Relaxed structures from a DFT study of a recoiling Mg atom in MgO (Fm-3m); bonded to 6 O, 184-atom cell at 0 K, 41° from pointing at a bonded neighbour, on a line that passes 0.2 Å from the Mg atom 3.0 Å ahead

They can include metastable forms, forms that only their symmetry keeps from distorting, and reference structures, such as a clean host or a free molecule. Many lattices were held, and may come from another functional. Learned potentials proposed many of the starting structures, and made any amorphous part.

A supercell after a recoil (92 Mg and 92 O atoms), relaxed in r2SCAN:
184
Lattice="-10.4877 4.1951 6.2926 2.0975 2.0975 12.5853 0 12.5853 4.1951" pbc="T T T"
Mg -0.02 2.102 2.124
O -2.117 2.182 2.186
O -0.011 4.289 2.191
Mg -0.003 6.381 2.166
Mg -0.014 4.206 4.216
O -0.028 6.349 4.23
Mg -2.182 6.355 4.211
O -4.214 2.18 4.275
Mg -2.119 2.154 4.268
O -0.021 2.178 4.3
Mg -4.208 4.266 4.252
O -2.111 4.273 4.281
O -4.223 6.365 4.271
O -2.121 8.432 4.291
Mg -0.023 8.447 4.252
O -0.013 10.413 4.285
Mg -0.256 6.126 6.125
Mg -0.026 10.692 6.28
Mg -2.064 12.678 6.31
O -2.127 2.16 6.383
Mg -0.021 2.15 6.383
Mg -2.155 4.196 6.369
O -0.027 4.224 6.366
O -8.269 4.31 6.36
Mg -6.299 4.289 6.36
O -4.21 4.264 6.372
Mg -8.463 6.33 6.398
O -2.157 6.343 6.366
O -6.289 6.388 6.375
Mg -4.224 6.354 6.362
O -0.012 8.425 6.406
Mg -6.292 8.453 6.395
O -4.206 8.469 6.382
Mg -2.136 8.474 6.361
Mg -4.208 10.591 6.355
O -2.109 10.559 6.383
O -4.23 12.668 6.385
O -0.018 12.677 6.521
Mg -8.467 4.312 8.396
Mg -2.165 10.645 8.448
O -0.029 2.163 8.462
Mg 0 4.215 8.494
O -6.279 4.293 8.479
Mg -4.189 4.281 8.473
O -2.095 4.277 8.468
O 0.002 6.336 8.5
O -8.402 6.381 8.484
Mg -6.318 6.364 8.459
O -4.2 6.373 8.472
Mg -2.129 6.351 8.486
Mg -8.405 8.453 8.476
O -6.304 8.47 8.484
Mg -4.232 8.468 8.467
O -2.157 8.476 8.487
O -8.397 10.567 8.472
Mg -6.308 10.577 8.452
O -4.22 10.57 8.471
O -0.029 10.62 8.506
Mg -8.405 12.686 8.467
O -6.305 12.667 8.46
Mg -4.214 12.679 8.454
O -2.14 12.674 8.495
Mg -0.027 12.683 8.5
Mg -6.311 14.782 8.453
Mg -0.255 8.733 8.701
Mg -8.389 10.552 10.525
O -8.379 12.641 10.512
Mg -6.253 12.666 10.504
Mg -8.489 14.916 10.501
Mg -2.106 4.25 10.59
Mg -6.296 4.288 10.553
O -4.203 4.276 10.569
O -0.002 4.27 10.572
Mg -0.011 6.346 10.624
Mg -8.407 6.357 10.561
O -6.298 6.382 10.57
Mg -4.196 6.368 10.567
O -2.102 6.375 10.565
O -8.407 8.471 10.58
Mg -6.302 8.472 10.571
O -4.214 8.471 10.577
Mg -2.169 8.456 10.62
O -0.033 8.481 10.615
O -6.301 10.569 10.572
Mg -4.189 10.569 10.564
O -2.108 10.556 10.572
Mg 0 10.618 10.627
O -4.205 12.658 10.569
Mg -2.114 12.657 10.586
O -0.016 12.665 10.591
O -6.306 14.745 10.57
Mg -4.226 14.756 10.563
Mg -8.175 12.947 12.382
Mg -6.301 6.357 12.65
O -8.386 10.531 12.641
O -8.394 14.832 12.645
Mg -6.262 14.842 12.648
Mg 0.038 4.198 12.684
Mg -4.219 4.268 12.677
O -2.134 4.287 12.666
O -8.4 6.364 12.661
O -4.207 6.374 12.662
Mg -2.113 6.354 12.689
O -0.033 6.389 12.675
Mg -8.387 8.418 12.662
O -6.304 8.472 12.673
Mg -4.208 8.456 12.667
O -2.127 8.468 12.678
Mg -0.024 8.469 12.706
Mg -6.275 10.561 12.651
O -4.21 10.566 12.67
Mg -2.113 10.559 12.686
O -0.023 10.563 12.685
O -6.273 12.679 12.655
Mg -4.188 12.675 12.667
O -2.115 12.651 12.678
Mg -0.014 12.661 12.704
O -4.2 14.768 12.665
Mg -2.093 14.751 12.685
Mg -9.398 11.582 13.747
Mg -2.101 4.267 14.743
Mg -8.407 6.329 14.75
O -6.286 6.35 14.741
Mg 0.004 6.361 14.742
O -6.311 14.761 14.749
Mg -4.201 6.354 14.758
O -2.107 6.371 14.763
O -8.388 8.395 14.752
Mg -6.243 8.373 14.769
O -4.205 8.461 14.765
Mg -2.129 8.462 14.763
O -0.027 8.468 14.761
O -6.266 10.552 14.781
Mg -4.207 10.556 14.781
O -2.121 10.559 14.776
Mg -0.011 10.575 14.785
O -8.393 12.707 14.784
Mg -6.291 12.683 14.769
O -4.222 12.658 14.768
Mg -2.115 12.662 14.794
O -0.027 12.651 14.777
Mg 0.036 14.746 14.836
Mg -8.397 14.834 14.755
Mg -4.205 14.759 14.764
O -2.134 14.756 14.753
O -8.385 16.871 14.781
Mg -8.138 10.243 15.085
O -8.404 6.334 16.729
O -4.195 6.373 16.842
Mg -6.353 6.375 16.905
O -6.32 8.481 16.852
Mg -4.212 8.452 16.88
O -8.39 10.582 16.931
Mg -6.24 10.561 16.943
O -4.205 10.562 16.875
Mg -2.118 10.584 16.873
O -2.136 12.65 16.868
Mg -8.404 12.666 16.915
O -6.315 12.657 16.861
Mg -4.219 12.665 16.875
Mg 0.024 12.735 16.865
O -8.41 14.753 16.859
Mg -6.317 14.762 16.86
O -4.231 14.757 16.858
Mg -2.143 14.765 16.854
O -0.165 14.759 16.866
Mg -8.39 16.867 16.854
O -6.305 16.853 16.857
Mg -8.403 8.304 17.018
O -8.412 16.832 18.941
O -8.406 8.6 18.987
Mg -8.398 10.576 18.995
O -6.278 10.583 18.982
O -8.406 12.67 18.97
Mg -6.285 12.665 18.968
O -4.209 12.668 18.961
Mg -8.409 14.769 18.971
O -6.31 14.758 18.959
Mg -4.216 14.775 18.957
Mg -6.326 16.862 18.972
O -4.213 16.857 18.955
O -8.406 14.744 21.048
O -6.305 16.863 21.046
Mg -8.419 16.9 21.104
